Relaxed surfaces of Nb2Se (C2/m)

Miller indices refer to the conventional cell with roughly a = 14.0 Å, b = 3.4 Å, c = 9.3 Å, beta = 91.8°. A slab's termination, or an adsorbate's site, needn't be the most stable one. Unless it was free, the lattice is the bulk crystal's, which may come from another functional.

A (001) slab (16 Nb and 8 Se atoms), relaxed in r2SCAN:
24
Lattice="3.4336 0 0 -1.7168 7.022 0 0 0 31.1833" pbc="T T F"
Se 1.714 5.404 7.503
Nb -0.003 3.442 7.747
Se 1.713 1.414 7.908
Nb -0.003 6.172 9.573
Nb 1.714 3.714 9.797
Nb -0.004 1.437 9.951
Nb 1.718 6.02 11.876
Nb -0.001 3.764 12.084
Nb 1.717 1.362 12.298
Se 0 6.037 13.869
Se 0 2.038 14.281
Nb 1.716 4.045 14.428
Nb 0 2.977 16.755
Se 1.717 4.984 16.902
Se 1.716 0.985 17.314
Nb 0 5.66 18.885
Nb 1.717 3.258 19.099
Nb -0.001 1.002 19.307
Nb 1.721 5.585 21.232
Nb 0.003 3.308 21.386
Nb 1.719 0.85 21.611
Se 0.003 5.608 23.275
Nb 1.72 3.58 23.436
Se 0.003 1.618 23.68
